Relaxed structures: F-43m YNiSb(110) on P42/mnm SnO2(110)

3 cells of YNiSb(110) on 4 of SnO2(110), with [001] along [001]; the film is strained by +1.6% and +0.4% in the plane and −0.5% along its normal. The learned potential PET-MAD placed the film on the substrate, for up to three pairs of terminations. DFT then relaxed up to 6 Å on each side of the interface, with the rest of the substrate held and the rest of the film rigid, and the same atoms of each slab alone.

The interface (30 Ni, 96 O, 30 Sb, 48 Sn and 30 Y atoms), relaxed in r2SCAN+rVV10:
234
Lattice="6.4097 0 0 0 13.4405 0 0 0 56" pbc="T T F"
O 3.204 0 7.401
O 6.409 0 7.401
O 3.204 6.721 7.401
O 6.409 6.721 7.401
O 1.602 2.111 8.575
O 4.807 2.111 8.575
O 1.602 4.6 8.572
O 4.806 4.6 8.572
Sn 1.602 6.716 8.567
Sn 4.807 6.716 8.567
O 1.602 8.831 8.575
O 4.807 8.831 8.575
O 1.602 11.32 8.572
O 4.806 11.32 8.572
Sn 1.602 13.437 8.567
Sn 4.807 13.437 8.567
Sn 3.204 3.356 8.837
Sn 6.409 3.356 8.837
Sn 3.204 10.076 8.837
Sn 6.409 10.076 8.837
O 0.001 6.716 10.014
O 3.206 6.716 10.014
O 0.001 13.437 10.014
O 3.206 13.437 10.014
O -0.001 3.359 10.83
O 3.204 3.359 10.83
O -0.001 10.08 10.83
O 3.204 10.08 10.83
O 1.603 1.313 12.108
O 4.807 1.313 12.108
O 1.602 5.403 12.109
O 4.807 5.403 12.109
Sn 0 6.718 12.061
Sn 3.205 6.718 12.061
O 1.603 8.033 12.108
O 4.807 8.033 12.108
O 1.602 12.123 12.109
O 4.807 12.123 12.109
Sn 0 13.438 12.061
Sn 3.205 13.438 12.061
Sn 1.602 3.358 12.15
Sn 4.807 3.358 12.15
Sn 1.602 10.078 12.15
Sn 4.807 10.078 12.15
O 0 3.36 13.407
O 3.205 3.36 13.407
O 0 10.08 13.407
O 3.205 10.08 13.407
O 0 0 14.155
O 3.205 0 14.155
O 0 6.72 14.155
O 3.205 6.72 14.155
Sn 1.602 0 15.461
Sn 4.807 0 15.461
O 1.602 2.054 15.461
O 4.807 2.054 15.461
Sn 0 3.36 15.461
Sn 3.205 3.36 15.461
O 1.602 4.666 15.461
O 4.807 4.666 15.461
Sn 1.602 6.72 15.461
Sn 4.807 6.72 15.461
O 1.602 8.774 15.461
O 4.807 8.774 15.461
Sn 0 10.08 15.461
Sn 3.205 10.08 15.461
O 1.602 11.386 15.461
O 4.807 11.386 15.461
O 0 0 16.767
O 3.205 0 16.767
O 0 6.72 16.767
O 3.205 6.72 16.767
O 0 3.36 17.515
O 3.205 3.36 17.515
O 0 10.08 17.515
O 3.205 10.08 17.515
Sn 0 0 18.821
Sn 3.205 0 18.821
O 1.602 1.306 18.821
O 4.807 1.306 18.821
Sn 1.602 3.36 18.821
Sn 4.807 3.36 18.821
O 1.602 5.414 18.821
O 4.807 5.414 18.821
Sn 0 6.72 18.821
Sn 3.205 6.72 18.821
O 1.602 8.026 18.821
O 4.807 8.026 18.821
Sn 1.602 10.08 18.821
Sn 4.807 10.08 18.821
O 1.602 12.134 18.821
O 4.807 12.134 18.821
O 0 3.36 20.127
O 3.205 3.36 20.127
O 0 10.08 20.127
O 3.205 10.08 20.127
O 0 0 20.875
O 3.205 0 20.875
O 0 6.72 20.875
O 3.205 6.72 20.875
Sn 1.596 0.001 22.179
Sn 4.816 0.001 22.156
O 1.605 2.049 22.174
O 4.807 2.059 22.236
Sn 0.009 3.365 22.156
Sn 3.198 3.371 22.172
O 1.601 4.671 22.175
O 4.811 4.658 22.207
Sn 1.645 6.721 22.214
Sn 4.769 6.721 22.182
O 1.602 8.772 22.173
O 4.811 8.784 22.207
Sn 0.01 10.077 22.155
Sn 3.198 10.072 22.172
O 1.606 11.394 22.174
O 4.808 11.385 22.238
O 3.228 0.003 23.475
O 6.391 0.003 23.521
O 6.388 6.722 23.451
O 3.228 6.722 23.578
O 0.045 3.381 24.212
O 3.164 3.394 24.239
O 3.163 10.049 24.237
O 0.048 10.06 24.21
O 1.619 1.368 25.439
Sn 4.821 3.293 25.38
Sn 6.395 6.723 25.404
Sn 4.822 10.152 25.376
O 1.617 12.077 25.437
Sn 3.169 0 25.474
Sn 0.073 0.003 25.584
O 1.537 5.427 25.628
O 1.537 8.02 25.628
Sn 1.579 3.39 25.655
Sn 1.58 10.055 25.654
O 4.814 1.262 25.78
O 4.818 12.182 25.76
O 4.889 5.397 25.855
O 4.889 8.05 25.854
Sn 3.157 6.724 26.127
O 3.325 3.317 26.856
O 6.274 3.37 26.877
O 3.327 10.136 26.853
O 6.274 10.078 26.874
Y 4.758 4.452 28.245
Y 4.758 9.007 28.246
Y 4.629 0.02 28.37
Sb 1.436 0.012 28.495
Ni 2.901 2.293 28.671
Ni 2.882 6.732 28.664
Ni 2.902 11.173 28.665
Sb 1.591 4.552 29.006
Sb 1.594 8.914 29.006
Ni 6.046 0.014 30.681
Sb 4.509 2.259 30.691
Sb 4.478 6.732 30.722
Sb 4.511 11.209 30.687
Y 1.28 2.182 30.813
Ni 6.12 4.465 30.781
Ni 6.122 9.002 30.779
Y 1.282 11.285 30.813
Y 1.199 6.733 30.979
Sb 1.303 0.013 33.038
Y 4.505 0.013 32.958
Ni 2.906 2.241 33.021
Y 4.487 4.486 32.983
Ni 2.926 6.734 33.049
Y 4.488 8.982 32.981
Ni 2.906 11.225 33.021
Sb 1.288 4.455 33.051
Sb 1.288 9.012 33.051
Ni 6.098 0.014 35.226
Y 1.283 2.254 35.227
Sb 4.494 2.253 35.225
Ni 6.098 4.494 35.226
Y 1.283 6.734 35.227
Sb 4.494 6.733 35.225
Ni 6.098 8.974 35.226
Y 1.283 11.214 35.227
Sb 4.494 11.213 35.225
Sb 1.289 0.013 37.446
Y 4.488 0.014 37.448
Ni 2.893 2.254 37.448
Sb 1.289 4.493 37.446
Y 4.488 4.494 37.448
Ni 2.893 6.734 37.448
Sb 1.289 8.973 37.446
Y 4.488 8.974 37.448
Ni 2.893 11.214 37.448
Ni 6.098 0.014 39.669
Y 1.283 2.254 39.669
Sb 4.494 2.253 39.668
Ni 6.098 4.494 39.669
Y 1.283 6.734 39.669
Sb 4.494 6.733 39.668
Ni 6.098 8.974 39.669
Y 1.283 11.214 39.669
Sb 4.494 11.213 39.668
Sb 1.289 0.013 41.889
Y 4.488 0.014 41.891
Ni 2.893 2.254 41.891
Sb 1.289 4.493 41.889
Y 4.488 4.494 41.891
Ni 2.893 6.734 41.891
Sb 1.289 8.973 41.889
Y 4.488 8.974 41.891
Ni 2.893 11.214 41.891
Ni 6.098 0.014 44.112
Y 1.283 2.254 44.112
Sb 4.494 2.253 44.111
Ni 6.098 4.494 44.112
Y 1.283 6.734 44.112
Sb 4.494 6.733 44.111
Ni 6.098 8.974 44.112
Y 1.283 11.214 44.112
Sb 4.494 11.213 44.111
Sb 1.3 0.013 46.348
Y 4.481 0.012 46.33
Ni 2.868 2.251 46.336
Sb 1.3 4.493 46.348
Y 4.481 4.492 46.33
Ni 2.868 6.731 46.336
Sb 1.3 8.973 46.348
Y 4.481 8.972 46.33
Ni 2.868 11.212 46.336
Ni 6.042 0.01 48.365
Ni 6.042 4.49 48.365
Ni 6.042 8.97 48.365
Y 1.324 2.254 48.561
Sb 4.562 2.25 48.62
Y 1.324 6.734 48.561
Sb 4.562 6.731 48.62
Y 1.324 11.214 48.561
Sb 4.562 11.211 48.62

The strained slab of F-43m YNiSb(110) alone (30 Ni, 30 Sb and 30 Y atoms), relaxed in r2SCAN+rVV10:
90
Lattice="6.4097 0 0 0 13.4405 0 0 0 33.6" pbc="T T F"
Sb 1.35 0.015 6.744
Sb 1.35 4.496 6.744
Sb 1.35 8.976 6.744
Y 4.519 0.016 6.823
Y 4.52 4.496 6.823
Y 4.52 8.976 6.823
Ni 2.879 2.255 7.03
Ni 2.879 6.735 7.03
Ni 2.879 11.216 7.03
Ni 6.035 0.016 9.026
Y 1.282 2.256 9.024
Sb 4.52 2.256 9.009
Ni 6.035 4.496 9.026
Y 1.281 6.736 9.024
Sb 4.52 6.736 9.009
Ni 6.035 8.976 9.025
Y 1.281 11.216 9.024
Sb 4.52 11.216 9.009
Sb 1.289 0.016 11.248
Y 4.483 0.016 11.239
Sb 1.289 4.496 11.248
Y 4.483 4.496 11.239
Sb 1.289 8.976 11.248
Y 4.483 8.976 11.239
Ni 2.905 2.256 11.257
Ni 2.905 6.736 11.258
Ni 2.905 11.216 11.258
Ni 6.103 0.016 13.46
Y 1.289 2.256 13.461
Sb 4.499 2.256 13.459
Ni 6.103 4.497 13.46
Y 1.289 6.736 13.461
Sb 4.499 6.736 13.459
Ni 6.103 8.977 13.46
Y 1.289 11.217 13.461
Sb 4.499 11.216 13.459
Sb 1.294 0.015 15.681
Y 4.493 0.016 15.682
Ni 2.898 2.256 15.682
Sb 1.294 4.496 15.681
Y 4.493 4.496 15.682
Ni 2.898 6.737 15.682
Sb 1.294 8.976 15.681
Y 4.493 8.976 15.682
Ni 2.898 11.217 15.682
Ni 6.103 0.016 17.903
Y 1.289 2.256 17.904
Sb 4.499 2.256 17.902
Ni 6.103 4.497 17.903
Y 1.289 6.736 17.904
Sb 4.499 6.736 17.902
Ni 6.103 8.977 17.903
Y 1.289 11.217 17.904
Sb 4.499 11.216 17.902
Sb 1.294 0.015 20.123
Y 4.493 0.016 20.125
Ni 2.898 2.256 20.125
Sb 1.294 4.496 20.123
Y 4.493 4.496 20.125
Ni 2.898 6.737 20.125
Sb 1.294 8.976 20.123
Y 4.493 8.976 20.125
Ni 2.898 11.217 20.125
Ni 6.103 0.016 22.346
Y 1.289 2.256 22.346
Sb 4.499 2.256 22.345
Ni 6.103 4.497 22.346
Y 1.289 6.736 22.346
Sb 4.499 6.736 22.345
Ni 6.103 8.977 22.346
Y 1.289 11.217 22.346
Sb 4.499 11.216 22.345
Sb 1.305 0.016 24.582
Y 4.486 0.014 24.564
Ni 2.874 2.254 24.57
Sb 1.305 4.496 24.582
Y 4.486 4.494 24.564
Ni 2.874 6.734 24.57
Sb 1.305 8.976 24.582
Y 4.486 8.975 24.564
Ni 2.874 11.214 24.57
Ni 6.048 0.012 26.599
Ni 6.048 4.493 26.599
Ni 6.048 8.973 26.599
Y 1.329 2.256 26.795
Y 1.329 6.737 26.795
Y 1.329 11.217 26.795
Sb 4.567 2.253 26.854
Sb 4.567 6.733 26.854
Sb 4.567 11.213 26.854
